Relaxed crystal structures

Cd3BeO4 (I-42m), relaxed in r2SCAN:
{"group": "I-42m", "cell": {"a": 4.771, "c": 9.24}, "sites": [["Cd", "2a", 0, 0, 0], ["Cd", "4d", 0, 0.5, 0.25], ["Be", "2b", 0, 0, 0.5], ["O", "8i", 0.2031, 0.2031, 0.3966]]}
